Relaxed point defects in MgSiAl6As8 (P-42m)

Each is one defect in a periodic cell, named by the atoms that it adds and removes. Nearby atoms may have rearranged, and its site needn't be the most stable one. Unless it was free, the lattice is the bulk crystal's, which may come from another functional.

Mg in place of one As atom (Al72As95Mg13Si12, charge +1), loosely relaxed in r2SCAN:
192
Lattice="11.446 0 0 0 11.446 0 0 0 33.7053" pbc="T T T"
Si 8.515 2.835 0.006
Mg 5.694 5.693 0.004
Si 2.835 8.515 0.006
Mg 11.418 11.418 0.007
As 1.513 1.513 1.396
As 7.132 1.507 1.406
As 4.166 4.167 1.417
As 9.866 4.194 1.384
As 1.507 7.132 1.406
As 7.221 7.221 1.416
As 4.194 9.866 1.384
As 9.861 9.861 1.371
Al 11.394 8.486 2.705
Al 8.486 11.394 2.706
Al 11.4 2.858 2.75
Al 8.535 5.683 2.801
Al 5.683 8.535 2.801
Al 2.858 11.4 2.75
Al 5.611 2.821 2.864
Al 2.821 5.611 2.864
As 10.018 1.296 4.017
As 1.296 10.019 4.017
As 7.005 4.353 4.206
As 4.353 7.005 4.206
As 10.105 6.995 4.182
As 6.995 10.105 4.183
As 4.222 1.323 4.313
As 1.323 4.222 4.313
Si 0.133 0.134 5.294
Mg 8.623 2.836 5.51
Mg 2.835 8.623 5.509
Mg 8.556 8.556 5.511
Si 5.696 0.016 5.606
Si 5.646 5.646 5.627
Si 0.016 5.696 5.605
Mg 2.351 2.352 5.959
As 10.14 10.14 6.89
As 7.079 1.39 6.973
As 4.234 4.234 6.971
As 10.121 4.342 7.008
As 7.048 7.048 6.978
As 1.39 7.079 6.973
As 4.342 10.121 7.008
Mg 0.424 0.423 7.878
Al 8.585 0.018 8.326
Al 0.018 8.585 8.325
Al 5.761 2.928 8.381
Al 2.928 5.761 8.381
Al 8.61 5.757 8.383
Al 5.758 8.61 8.383
Al 3.125 0.132 8.55
Al 0.133 3.124 8.549
As 10.066 1.488 9.755
As 7.226 4.313 9.797
As 4.313 7.226 9.797
As 10.021 7.232 9.785
As 7.231 10.021 9.785
As 1.488 10.067 9.755
As 4.42 1.572 9.94
As 1.572 4.419 9.94
Al 0.036 0.036 11.241
Al 5.829 0.022 11.232
Al 8.625 2.928 11.244
Al 0.022 5.83 11.232
Al 5.763 5.763 11.192
Al 2.927 8.625 11.244
Al 8.617 8.617 11.24
Al 2.921 2.921 11.329
As 1.459 1.46 12.644
As 7.233 1.463 12.64
As 10.066 4.349 12.62
As 1.462 7.233 12.641
As 7.182 7.182 12.62
As 4.348 10.066 12.62
As 10.051 10.051 12.628
As 4.362 4.362 12.667
Al 8.608 5.756 14.046
Al 5.756 8.609 14.046
Al 2.9 0.025 14.052
Al 8.634 0.03 14.067
Al 0.025 2.9 14.053
Al 5.776 2.895 14.056
Al 2.895 5.776 14.056
Al 0.03 8.635 14.067
As 4.328 1.461 15.44
As 1.461 4.328 15.44
As 10.04 7.185 15.443
As 7.185 10.041 15.443
As 10.052 1.465 15.458
As 7.194 4.321 15.457
As 4.321 7.195 15.456
As 1.466 10.052 15.458
Al 0.027 0.027 16.877
Al 5.746 0.019 16.865
Al 2.887 2.888 16.857
Al 8.609 2.883 16.874
Al 0.018 5.746 16.864
Al 5.744 5.745 16.866
Al 2.883 8.609 16.874
Al 8.604 8.604 16.865
As 1.459 1.459 18.265
As 7.174 1.451 18.263
As 4.311 4.311 18.262
As 10.036 4.311 18.268
As 1.45 7.174 18.263
As 7.174 7.174 18.265
As 4.311 10.036 18.267
As 10.032 10.033 18.262
Al 2.876 0.015 19.682
Al 8.595 0.01 19.679
Al 0.015 2.876 19.683
Al 5.733 2.872 19.679
Al 2.872 5.734 19.679
Al 8.596 5.736 19.681
Al 0.011 8.596 19.679
Al 5.735 8.597 19.681
As 4.315 1.431 21.083
As 10.036 1.43 21.078
As 1.431 4.316 21.082
As 7.152 4.312 21.078
As 4.313 7.152 21.079
As 10.036 7.154 21.08
As 1.43 10.036 21.079
As 7.154 10.035 21.08
Al 0.003 0.004 22.525
Al 5.727 0.003 22.526
Al 2.864 2.865 22.46
Al 8.587 2.865 22.46
Al 0.002 5.727 22.526
Al 5.726 5.726 22.525
Al 2.865 8.587 22.46
Al 8.589 8.588 22.461
As 1.461 1.46 23.894
As 7.183 1.459 23.896
As 4.265 4.266 23.894
As 9.99 4.265 23.895
As 1.459 7.183 23.895
As 7.183 7.184 23.894
As 4.265 9.99 23.894
As 9.989 9.988 23.895
Al 5.717 2.857 25.304
Al 11.443 2.856 25.305
Al 2.856 5.717 25.305
Al 8.58 5.719 25.303
Al 5.719 8.581 25.304
Al 11.441 8.578 25.306
Al 2.857 11.443 25.306
Al 8.579 11.44 25.306
As 4.348 1.362 26.706
As 10.074 1.359 26.701
As 1.362 4.347 26.707
As 7.083 4.35 26.698
As 4.35 7.083 26.699
As 10.074 7.079 26.706
As 1.359 10.074 26.7
As 7.08 10.075 26.706
Si 5.708 5.708 28.063
Si 11.435 5.708 28.075
Si 5.707 11.435 28.075
Si 11.431 11.431 28.07
Mg 2.836 2.836 28.171
Mg 8.568 2.844 28.153
Mg 2.844 8.568 28.152
Mg 8.57 8.57 28.159
As 1.293 1.293 29.529
As 7.03 1.306 29.517
As 4.385 4.385 29.502
As 10.108 4.379 29.511
As 1.306 7.03 29.517
As 7.025 7.025 29.505
As 4.379 10.107 29.511
As 10.11 10.11 29.513
Al 5.697 2.843 30.891
Al 11.408 2.831 30.909
Al 2.843 5.697 30.892
Al 8.557 5.693 30.886
Al 5.693 8.557 30.886
Al 11.425 8.567 30.899
Al 2.831 11.408 30.908
Al 8.567 11.425 30.899
As 4.161 1.509 32.272
As 9.875 1.502 32.318
As 1.509 4.161 32.272
As 7.215 4.178 32.287
As 4.179 7.215 32.287
As 9.885 7.223 32.266
As 1.502 9.875 32.318
As 7.223 9.885 32.266
Mg 11.406 5.679 33.646
Mg 5.679 11.406 33.646
Si 2.84 2.84 33.69
Si 8.539 8.539 33.666

Mg in place of one As atom (Al72As95Mg13Si12, charge +3), loosely relaxed in r2SCAN:
192
Lattice="11.446 0 0 0 11.446 0 0 0 33.7053" pbc="T T T"
As 1.518 1.519 1.38
As 7.191 1.536 1.405
As 4.182 4.183 1.399
As 9.891 4.195 1.39
As 1.535 7.191 1.405
As 7.243 7.243 1.403
As 4.195 9.892 1.39
As 9.901 9.902 1.376
Al 11.438 2.867 2.728
Al 11.4 8.51 2.704
Al 2.865 11.439 2.727
Al 8.509 11.401 2.704
Al 5.647 2.847 2.813
Al 2.846 5.648 2.814
Al 8.552 5.7 2.771
Al 5.7 8.553 2.77
As 10.055 1.331 4.08
As 1.33 10.056 4.079
As 7.01 4.378 4.176
As 4.377 7.011 4.176
As 10.117 7.016 4.17
As 7.015 10.118 4.17
As 4.288 1.321 4.257
As 1.321 4.288 4.259
Si 11.355 11.355 5.33
Mg 8.559 2.848 5.499
Mg 8.517 8.517 5.464
Mg 2.847 8.56 5.499
Si 5.712 0.011 5.586
Si 0.011 5.713 5.587
Si 5.67 5.671 5.597
Mg 2.627 2.626 5.778
As 10.04 4.39 6.949
As 4.387 10.042 6.949
As 10.077 10.078 6.939
As 7.068 1.381 6.968
As 4.29 4.292 6.996
As 1.379 7.07 6.969
As 7.049 7.053 6.975
Mg 0.399 0.403 7.963
Al 8.523 0.01 8.35
Al 5.751 2.9 8.385
Al 2.898 5.753 8.384
Al 8.564 5.76 8.398
Al 0.009 8.526 8.351
Al 5.757 8.568 8.399
Al 11.323 3.236 8.602
Al 3.229 11.332 8.595
As 10.035 1.464 9.758
As 7.2 4.288 9.797
As 4.285 7.202 9.796
As 9.992 7.209 9.795
As 1.463 10.038 9.758
As 7.208 9.994 9.795
As 4.351 1.54 9.886
As 1.538 4.353 9.886
Al 5.796 0.003 11.233
Al 5.746 5.748 11.207
Al 0.002 5.799 11.234
Al 0.03 0.031 11.278
Al 2.884 2.885 11.332
Al 8.585 2.944 11.288
Al 2.942 8.588 11.286
Al 8.603 8.605 11.264
As 7.203 1.443 12.626
As 4.336 4.337 12.64
As 10.061 4.335 12.63
As 1.442 7.206 12.627
As 7.166 7.167 12.62
As 10.042 10.044 12.626
As 4.333 10.062 12.631
As 1.444 1.446 12.658
Al 2.892 0.02 14.081
Al 8.622 0.023 14.077
Al 0.018 2.894 14.081
Al 5.759 2.891 14.061
Al 2.889 5.76 14.061
Al 8.598 5.752 14.061
Al 0.022 8.623 14.077
Al 5.751 8.6 14.061
As 4.327 1.457 15.441
As 1.456 4.328 15.441
As 7.181 4.317 15.448
As 4.315 7.182 15.447
As 10.036 7.178 15.44
As 7.177 10.037 15.44
As 10.04 1.458 15.456
As 1.457 10.04 15.456
Al 0.023 0.024 16.884
Al 5.747 0.02 16.876
Al 2.887 2.888 16.866
Al 8.603 2.885 16.879
Al 0.018 5.747 16.877
Al 5.742 5.745 16.875
Al 2.884 8.604 16.879
Al 8.605 8.606 16.871
As 1.459 1.459 18.257
As 7.175 1.454 18.261
As 4.31 4.311 18.259
As 10.033 4.312 18.261
As 1.452 7.176 18.261
As 7.176 7.177 18.257
As 4.312 10.035 18.261
As 10.032 10.033 18.26
Al 2.88 0.019 19.682
Al 8.601 0.018 19.682
Al 0.018 2.881 19.681
Al 5.739 2.879 19.682
Al 2.878 5.74 19.682
Al 8.601 5.742 19.682
Al 0.016 8.602 19.682
Al 5.741 8.602 19.682
As 4.318 1.438 21.076
As 10.043 1.437 21.073
As 1.436 4.32 21.075
As 7.159 4.32 21.073
As 4.319 7.16 21.074
As 10.042 7.161 21.075
As 1.436 10.044 21.073
As 7.159 10.043 21.075
Al 0.011 0.013 22.521
Al 5.734 0.013 22.521
Al 2.874 2.875 22.456
Al 8.597 2.874 22.455
Al 0.012 5.736 22.521
Al 5.735 5.736 22.521
Al 2.874 8.598 22.455
Al 8.596 8.598 22.456
As 1.469 1.471 23.888
As 7.193 1.47 23.888
As 4.276 4.277 23.89
As 9.999 4.276 23.888
As 1.469 7.194 23.888
As 7.193 7.193 23.888
As 4.275 10 23.889
As 9.998 9.999 23.889
Al 2.868 0.009 25.295
Al 8.593 0.009 25.296
Al 0.008 2.869 25.295
Al 5.73 2.869 25.295
Al 2.868 5.731 25.295
Al 8.593 5.732 25.294
Al 0.008 8.594 25.296
Al 5.731 8.594 25.294
As 4.363 1.373 26.698
As 10.09 1.372 26.698
As 1.372 4.364 26.698
As 7.095 4.367 26.694
As 4.365 7.096 26.694
As 10.089 7.095 26.697
As 1.37 10.092 26.698
As 7.094 10.09 26.697
Si 0.002 0.003 28.064
Si 5.724 0.004 28.06
Mg 2.856 2.858 28.146
Mg 8.585 2.863 28.137
Si 0.002 5.725 28.06
Si 5.725 5.727 28.055
Mg 2.862 8.586 28.137
Mg 8.586 8.587 28.141
As 1.319 1.321 29.52
As 7.047 1.326 29.506
As 4.401 4.402 29.498
As 10.123 4.399 29.506
As 1.324 7.048 29.506
As 7.045 7.047 29.505
As 4.398 10.125 29.506
As 10.124 10.125 29.508
Al 5.717 2.862 30.871
Al 11.433 2.859 30.885
Al 2.86 5.719 30.871
Al 8.577 5.716 30.872
Al 5.715 8.578 30.872
Al 11.443 8.581 30.875
Al 2.858 11.434 30.885
Al 8.58 11.444 30.875
As 4.188 1.531 32.277
As 9.898 1.526 32.291
As 1.531 4.189 32.277
As 7.236 4.197 32.28
As 4.196 7.237 32.28
As 9.91 7.246 32.273
As 1.525 9.898 32.291
As 7.245 9.911 32.273
Si 2.855 2.855 33.673
Si 8.553 2.857 33.675
Mg 5.712 5.713 33.684
Mg 11.424 5.706 33.652
Si 2.857 8.553 33.676
Si 8.565 8.566 33.658
Mg 5.705 11.425 33.652
Mg 11.436 11.437 33.657

Mg in place of one As atom (Al72As95Mg13Si12, charge -1), loosely relaxed in r2SCAN:
192
Lattice="11.446 0 0 0 11.446 0 0 0 33.7053" pbc="T T T"
Mg 5.801 0.004 0.028
Mg 5.743 5.742 -0.003
Mg 0.004 5.801 0.028
As 1.559 1.559 1.401
As 7.298 1.555 1.44
As 4.221 4.221 1.435
As 9.939 4.223 1.408
As 1.555 7.298 1.44
As 7.29 7.29 1.393
As 4.223 9.938 1.408
As 9.963 9.964 1.404
Al 2.884 0.023 2.789
Al 8.622 0.025 2.811
Al 0.023 2.884 2.789
Al 5.746 2.879 2.807
Al 2.879 5.746 2.807
Al 8.6 5.747 2.791
Al 0.025 8.622 2.811
Al 5.747 8.601 2.791
As 4.414 1.341 4.192
As 10.153 1.349 4.199
As 1.341 4.415 4.192
As 7.067 4.424 4.192
As 4.424 7.068 4.192
As 10.137 7.07 4.185
As 7.07 10.137 4.186
As 1.349 10.153 4.199
Mg 8.595 2.874 5.544
Mg 2.874 8.596 5.544
Si 0.021 0.021 5.632
Si 5.734 0.007 5.617
Mg 2.87 2.87 5.551
Si 0.007 5.734 5.617
Si 5.738 5.738 5.625
Mg 8.594 8.594 5.552
As 1.377 1.377 7.019
As 7.095 1.371 6.998
As 4.371 4.371 7.001
As 10.09 4.372 7.003
As 1.371 7.095 6.998
As 7.096 7.097 7.011
As 4.372 10.09 7.003
As 10.095 10.095 7.001
Al 2.871 0.002 8.407
Al 8.59 0.006 8.401
Al 0.002 2.871 8.408
Al 5.728 2.865 8.4
Al 2.865 5.728 8.4
Al 8.589 5.727 8.406
Al 0.006 8.59 8.4
Al 5.727 8.59 8.407
As 4.269 1.463 9.815
As 9.987 1.464 9.815
As 1.463 4.269 9.815
As 7.184 4.265 9.814
As 4.265 7.185 9.814
As 9.991 7.188 9.812
As 1.464 9.988 9.815
As 7.188 9.991 9.812
Al -0.001 -0.001 11.189
Al 5.724 -0.001 11.189
Al 5.721 5.721 11.19
Al 11.445 5.724 11.189
Al 2.86 2.861 11.254
Al 8.581 2.86 11.257
Al 2.86 8.581 11.257
Al 8.583 8.583 11.254
As 1.419 1.419 12.63
As 7.14 1.417 12.632
As 4.299 4.299 12.631
As 10.023 4.301 12.63
As 1.417 7.14 12.633
As 7.141 7.141 12.63
As 4.301 10.024 12.63
As 10.022 10.023 12.629
Al 5.714 2.854 14.043
Al 11.44 2.856 14.041
Al 2.854 5.714 14.043
Al 8.578 5.717 14.041
Al 5.717 8.578 14.041
Al 11.437 8.577 14.041
Al 2.855 11.44 14.041
Al 8.577 11.438 14.041
As 10.004 1.425 15.443
As 7.148 4.282 15.444
As 4.282 7.147 15.444
As 10.004 7.149 15.449
As 1.424 10.004 15.443
As 7.148 10.004 15.449
As 4.28 1.425 15.45
As 1.425 4.28 15.45
Al 2.845 2.845 16.868
Al 8.571 2.848 16.857
Al 5.711 5.711 16.856
Al 11.433 5.711 16.862
Al 2.848 8.571 16.856
Al 8.572 8.572 16.865
Al 5.71 11.433 16.861
Al 11.432 11.432 16.853
As 1.409 1.409 18.266
As 7.143 1.42 18.263
As 4.278 4.278 18.26
As 9.997 4.274 18.26
As 1.42 7.143 18.263
As 7.139 7.139 18.263
As 4.274 9.997 18.26
As 10.004 10.003 18.263
Al 5.703 2.844 19.677
Al 11.416 2.836 19.68
Al 2.843 5.704 19.678
Al 8.56 5.698 19.676
Al 5.698 8.561 19.676
Al 11.431 8.57 19.68
Al 2.836 11.417 19.679
Al 8.57 11.431 19.679
As 4.271 1.401 21.063
As 9.991 1.408 21.098
As 1.401 4.271 21.063
As 7.115 4.285 21.086
As 4.284 7.115 21.086
As 10.004 7.121 21.062
As 1.408 9.991 21.098
As 7.121 10.005 21.062
Al 8.548 8.548 22.44
Al 2.836 2.836 22.465
Al 8.53 2.838 22.493
Al 5.69 5.69 22.549
Al 11.418 5.687 22.497
Al 2.837 8.53 22.493
Al 5.686 11.419 22.497
Al 11.431 11.431 22.529
As 9.953 9.953 23.846
As 1.442 1.442 23.897
As 7.074 1.441 23.901
As 4.229 4.229 23.917
As 9.95 4.272 23.881
As 1.44 7.074 23.901
As 7.154 7.155 23.9
As 4.272 9.95 23.88
Al 11.408 8.518 25.225
Al 8.518 11.409 25.225
Al 11.411 2.878 25.288
Al 8.542 5.698 25.328
Al 5.697 8.542 25.328
Al 2.878 11.411 25.288
Al 5.612 2.811 25.393
Al 2.811 5.612 25.393
As 9.986 1.357 26.549
As 1.356 9.986 26.548
As 7.046 4.315 26.72
As 4.315 7.046 26.721
As 10.061 7.086 26.69
As 7.087 10.06 26.69
As 4.195 1.366 26.853
As 1.365 4.195 26.853
Si 0.19 0.191 27.761
Mg 8.633 2.851 28.147
Si 5.643 5.643 28.104
Si 11.439 5.727 28.062
Mg 2.852 8.635 28.147
Si 5.727 11.439 28.06
Mg 8.592 8.592 28.186
Mg 2.234 2.235 28.641
As 10.249 10.249 29.41
As 7.049 1.344 29.496
As 4.259 4.26 29.474
As 10.066 4.501 29.504
As 7.011 7.011 29.512
As 1.345 7.05 29.496
As 4.502 10.067 29.503
Mg 0.548 0.546 30.326
Al 3.109 0.144 30.787
Al 0.143 3.107 30.788
Al 8.646 0.071 30.853
Al 5.748 2.917 30.899
Al 2.917 5.747 30.899
Al 8.594 5.795 30.91
Al 0.071 8.646 30.852
Al 5.794 8.594 30.91
As 10.012 1.645 32.202
As 1.644 10.013 32.201
As 7.296 4.238 32.293
As 4.238 7.295 32.294
As 9.971 7.328 32.266
As 7.327 9.971 32.266
As 4.328 1.58 32.38
As 1.58 4.327 32.38
Mg 0.039 0.04 33.662
Si 2.904 2.903 33.697
Si 8.618 2.876 33.696
Si 2.876 8.619 33.695
Si 8.634 8.634 33.689

Mg in place of one As atom (Al72As95Mg13Si12, charge +2, atomic moments summing to 0.4 μB), loosely relaxed in r2SCAN:
192
Lattice="11.446 0 0 0 11.446 0 0 0 33.7053" pbc="T T T"
As 1.523 1.525 1.38
As 7.165 1.529 1.404
As 4.178 4.18 1.399
As 9.887 4.201 1.387
As 1.527 7.168 1.406
As 7.242 7.244 1.404
As 4.199 9.889 1.388
As 9.89 9.891 1.367
Al 11.43 2.867 2.738
Al 11.405 8.51 2.702
Al 2.865 11.432 2.738
Al 8.506 11.406 2.699
Al 5.631 2.843 2.835
Al 2.841 5.632 2.836
Al 8.55 5.7 2.78
Al 5.698 8.551 2.781
As 10.039 1.322 4.044
As 1.319 10.046 4.049
As 7.015 4.37 4.185
As 4.367 7.017 4.185
As 10.119 7.012 4.169
As 7.011 10.119 4.168
As 4.257 1.332 4.286
As 1.332 4.255 4.288
Si 11.435 11.444 5.328
Mg 8.587 2.84 5.502
Mg 8.526 8.527 5.482
Mg 2.841 8.592 5.503
Si 5.707 0.016 5.59
Si 0.018 5.709 5.59
Si 5.657 5.659 5.601
Mg 2.517 2.511 5.897
As 10.094 10.095 6.916
As 7.07 1.387 6.971
As 4.27 4.27 6.99
As 10.071 4.376 6.968
As 7.039 7.043 6.973
As 1.386 7.073 6.971
As 4.372 10.077 6.971
Mg 0.419 0.423 7.917
Al 8.547 0.009 8.335
Al 0.01 8.552 8.337
Al 5.758 2.913 8.389
Al 2.912 5.759 8.386
Al 8.584 5.763 8.388
Al 5.757 8.588 8.388
Al 3.173 0.005 8.552
Al 11.424 3.191 8.572
As 1.472 10.049 9.75
As 10.047 1.468 9.751
As 7.214 4.302 9.796
As 4.3 7.214 9.796
As 10.005 7.216 9.79
As 7.214 10.005 9.791
As 4.384 1.548 9.91
As 1.549 4.383 9.909
Al 5.808 0.009 11.234
Al 0.009 5.81 11.234
Al 5.749 5.751 11.2
Al 0.033 0.028 11.255
Al 2.897 2.894 11.324
Al 8.603 2.93 11.261
Al 2.927 8.606 11.259
Al 8.605 8.606 11.251
As 1.448 1.449 12.65
As 7.217 1.45 12.633
As 10.059 4.336 12.623
As 1.451 7.217 12.632
As 7.17 7.17 12.619
As 10.043 10.043 12.623
As 4.334 10.059 12.623
As 4.341 4.343 12.65
Al 2.892 0.017 14.066
Al 8.625 0.022 14.07
Al 0.017 2.892 14.066
Al 5.763 2.889 14.056
Al 8.6 5.75 14.052
Al 2.888 5.764 14.057
Al 0.021 8.625 14.07
Al 5.749 8.601 14.051
As 4.323 1.457 15.439
As 1.456 4.323 15.439
As 7.185 4.314 15.45
As 4.314 7.186 15.45
As 10.034 7.179 15.44
As 7.178 10.035 15.44
As 10.04 1.458 15.457
As 1.458 10.041 15.456
Al 0.022 0.023 16.878
Al 5.743 0.016 16.867
Al 2.885 2.885 16.861
Al 8.603 2.881 16.876
Al 0.016 5.744 16.867
Al 5.741 5.742 16.867
Al 2.88 8.603 16.876
Al 8.601 8.602 16.867
As 7.172 1.449 18.26
As 1.456 1.456 18.26
As 4.309 4.309 18.259
As 10.033 4.31 18.262
As 1.447 7.172 18.261
As 7.172 7.173 18.259
As 4.309 10.033 18.261
As 10.03 10.031 18.259
Al 2.878 0.017 19.68
Al 8.598 0.014 19.679
Al 0.016 2.879 19.679
Al 5.736 2.875 19.678
Al 2.875 5.736 19.678
Al 8.598 5.739 19.679
Al 0.013 8.599 19.679
Al 5.737 8.599 19.679
As 4.317 1.435 21.077
As 10.041 1.434 21.072
As 1.433 4.319 21.077
As 7.156 4.317 21.073
As 4.316 7.156 21.074
As 10.04 7.157 21.075
As 1.433 10.042 21.072
As 7.156 10.04 21.076
Al 0.01 0.011 22.521
Al 5.734 0.011 22.521
Al 2.872 2.874 22.455
Al 8.595 2.872 22.453
Al 0.01 5.735 22.522
Al 5.733 5.734 22.521
Al 2.872 8.597 22.453
Al 8.596 8.596 22.455
As 1.468 1.469 23.887
As 7.192 1.469 23.888
As 4.274 4.275 23.888
As 9.997 4.274 23.888
As 1.469 7.193 23.888
As 7.192 7.193 23.888
As 4.274 9.998 23.888
As 9.997 9.997 23.889
Al 2.869 0.009 25.296
Al 8.592 0.008 25.297
Al 0.008 2.87 25.296
Al 5.729 2.868 25.296
Al 2.867 5.73 25.296
Al 8.592 5.732 25.296
Al 0.008 8.592 25.297
Al 5.731 8.593 25.296
As 4.361 1.374 26.699
As 10.088 1.372 26.695
As 1.373 4.361 26.7
As 7.095 4.364 26.692
As 4.363 7.096 26.692
As 10.087 7.095 26.698
As 1.371 10.089 26.695
As 7.094 10.088 26.698
Si -0.001 0.001 28.062
Si 5.722 0.003 28.063
Mg 8.584 2.861 28.142
Si 0.002 5.724 28.063
Si 5.724 5.725 28.055
Mg 2.86 8.585 28.142
Mg 8.585 8.587 28.148
Mg 2.854 2.855 28.158
As 1.311 1.313 29.521
As 7.044 1.323 29.507
As 4.402 4.403 29.499
As 10.124 4.397 29.505
As 1.322 7.045 29.507
As 7.041 7.042 29.502
As 4.396 10.125 29.505
As 10.125 10.127 29.508
Al 5.717 2.862 30.88
Al 11.428 2.853 30.894
Al 2.861 5.719 30.881
Al 8.576 5.714 30.876
Al 5.713 8.578 30.877
Al 11.443 8.582 30.884
Al 2.851 11.429 30.894
Al 8.581 11.444 30.884
As 4.184 1.526 32.269
As 9.892 1.523 32.303
As 1.525 4.186 32.269
As 7.235 4.199 32.282
As 4.198 7.236 32.283
As 9.908 7.242 32.266
As 1.521 9.894 32.303
As 7.241 9.909 32.267
Mg 11.423 5.701 33.647
Mg 5.698 11.423 33.647
Si 2.854 2.855 33.67
Si 8.54 2.854 33.693
Mg 5.712 5.713 33.694
Si 2.853 8.541 33.694
Si 8.562 8.563 33.656
Mg 11.435 11.437 33.677

Mg in place of one Si atom (Al72As96Mg13Si11, charge -2), relaxed in r2SCAN:
192
Lattice="11.446 0 0 0 11.446 0 0 0 33.7053" pbc="T T T"
Si 2.861 2.863 0.001
Mg 5.722 5.723 0.002
Si 8.582 8.583 0
Mg 11.444 0.001 0.052
As 7.198 1.538 1.333
As 9.906 4.247 1.333
As 1.536 7.202 1.333
As 4.244 9.908 1.333
As 1.543 1.546 1.408
As 4.199 4.202 1.402
As 7.244 7.247 1.402
As 9.898 9.901 1.408
Al 8.564 0.068 2.763
Al 5.72 2.855 2.804
Al 11.377 2.881 2.763
Al 2.851 5.723 2.805
Al 8.59 5.725 2.805
Al 0.064 8.566 2.763
Al 5.721 8.593 2.806
Al 2.879 11.38 2.764
As 10.068 1.377 4.054
As 1.373 10.071 4.052
As 4.388 1.309 4.167
As 1.306 4.39 4.168
As 7.05 4.395 4.192
As 4.391 7.052 4.193
As 10.135 7.058 4.167
As 7.055 10.138 4.166
Mg 8.617 2.827 5.511
Mg 2.825 8.621 5.51
Si 5.722 0 5.621
Mg 2.842 2.844 5.561
Si 5.721 5.723 5.626
Si 11.444 5.724 5.621
Mg 8.601 8.604 5.561
Mg 11.443 0.001 5.692
As 7.101 1.348 7.01
As 10.097 4.343 7.01
As 4.356 4.358 6.991
As 1.346 7.104 7.009
As 7.087 7.089 6.991
As 4.341 10.1 7.01
As 1.468 1.47 7.147
As 9.974 9.977 7.148
Al 2.88 0.063 8.441
Al 5.726 2.849 8.393
Al 0.061 2.882 8.441
Al 2.847 5.728 8.392
Al 8.597 5.72 8.392
Al 5.717 8.599 8.392
Al 11.383 8.564 8.441
Al 8.562 11.385 8.441
As 9.98 1.466 9.814
As 7.182 4.264 9.81
As 4.262 7.183 9.811
As 1.463 9.981 9.814
As 4.313 1.461 9.878
As 1.46 4.315 9.878
As 9.984 7.133 9.878
As 7.13 9.986 9.877
Al -0.001 0.001 11.162
Al 5.722 0.001 11.249
Al 8.588 2.857 11.246
Al -0.001 5.724 11.248
Al 5.722 5.723 11.174
Al 2.855 8.59 11.246
Al 2.871 2.872 11.254
Al 8.572 8.575 11.255
As 1.419 1.42 12.632
As 4.31 4.311 12.649
As 7.134 7.136 12.649
As 10.026 10.027 12.632
As 7.159 1.428 12.667
As 10.017 4.287 12.665
As 1.427 7.16 12.667
As 4.286 10.018 12.665
Al 2.848 0.002 14.042
Al 0.001 2.849 14.042
Al 5.726 2.868 14.044
Al 2.866 5.727 14.044
Al 8.578 5.719 14.044
Al 5.718 8.58 14.044
Al 11.443 8.599 14.042
Al 8.597 11.444 14.042
As 4.286 1.436 15.455
As 10.02 1.425 15.469
As 1.434 4.287 15.455
As 7.155 4.291 15.469
As 4.29 7.156 15.469
As 10.01 7.159 15.455
As 1.424 10.022 15.469
As 7.159 10.011 15.455
Al 5.722 0 16.848
Al -0.001 5.724 16.849
Al -0.001 0.001 16.871
Al 2.862 2.863 16.857
Al 8.587 2.858 16.858
Al 5.723 5.723 16.862
Al 2.858 8.588 16.857
Al 8.583 8.583 16.857
As 1.435 1.436 18.275
As 7.153 1.43 18.268
As 4.29 4.291 18.273
As 10.015 4.292 18.268
As 1.43 7.155 18.269
As 7.155 7.156 18.273
As 4.291 10.016 18.268
As 10.01 10.011 18.275
Al 2.863 0 19.673
Al 8.582 0 19.673
Al 0 2.864 19.672
Al 5.723 2.86 19.672
Al 2.859 5.723 19.672
Al 8.586 5.723 19.671
Al -0.001 8.583 19.673
Al 5.723 8.587 19.672
As 4.303 1.42 21.082
As 10.025 1.421 21.08
As 1.419 4.304 21.082
As 7.143 4.303 21.079
As 4.302 7.143 21.079
As 10.026 7.142 21.082
As 1.42 10.026 21.08
As 7.142 10.027 21.082
Al -0.001 0 22.52
Al 5.722 0 22.52
Al 2.861 2.862 22.455
Al 8.584 2.862 22.454
Al -0.001 5.723 22.52
Al 5.723 5.723 22.519
Al 2.861 8.584 22.454
Al 8.584 8.584 22.455
As 1.459 1.459 23.892
As 7.181 1.458 23.889
As 4.264 4.265 23.891
As 9.987 4.265 23.889
As 1.458 7.181 23.889
As 7.181 7.182 23.891
As 4.264 9.988 23.889
As 9.986 9.987 23.892
Al 2.863 -0.001 25.302
Al 8.582 0.001 25.302
Al 5.723 2.86 25.302
Al 11.445 2.863 25.302
Al 2.859 5.723 25.302
Al 8.585 5.723 25.302
Al 0 8.583 25.302
Al 5.722 8.586 25.302
As 4.358 1.365 26.695
As 10.078 1.368 26.691
As 1.364 4.359 26.695
As 7.09 4.355 26.691
As 4.354 7.091 26.691
As 10.081 7.088 26.695
As 1.367 10.079 26.691
As 7.087 10.082 26.695
Si -0.001 0 28.064
Si 5.722 0 28.077
Si -0.001 5.723 28.077
Si 5.722 5.723 28.062
Mg 2.855 2.856 28.156
Mg 8.584 2.861 28.161
Mg 2.86 8.585 28.161
Mg 8.589 8.59 28.156
As 1.316 1.318 29.496
As 7.048 1.321 29.507
As 4.398 4.4 29.482
As 10.125 4.398 29.507
As 1.319 7.049 29.507
As 7.045 7.047 29.482
As 4.397 10.126 29.507
As 10.128 10.129 29.496
Al 2.848 -0.001 30.904
Al 8.596 0.001 30.904
Al 11.444 2.849 30.904
Al 5.715 2.867 30.888
Al 2.866 5.718 30.889
Al 8.577 5.729 30.889
Al 0 8.598 30.904
Al 5.728 8.579 30.889
As 4.179 1.543 32.253
As 9.918 1.526 32.292
As 1.541 4.181 32.254
As 7.241 4.203 32.255
As 4.203 7.242 32.255
As 9.902 7.265 32.253
As 1.524 9.922 32.293
As 7.264 9.904 32.254
Mg 5.721 0 33.626
Mg 11.445 5.723 33.627
Si 8.566 2.878 33.687
Si 2.877 8.569 33.686
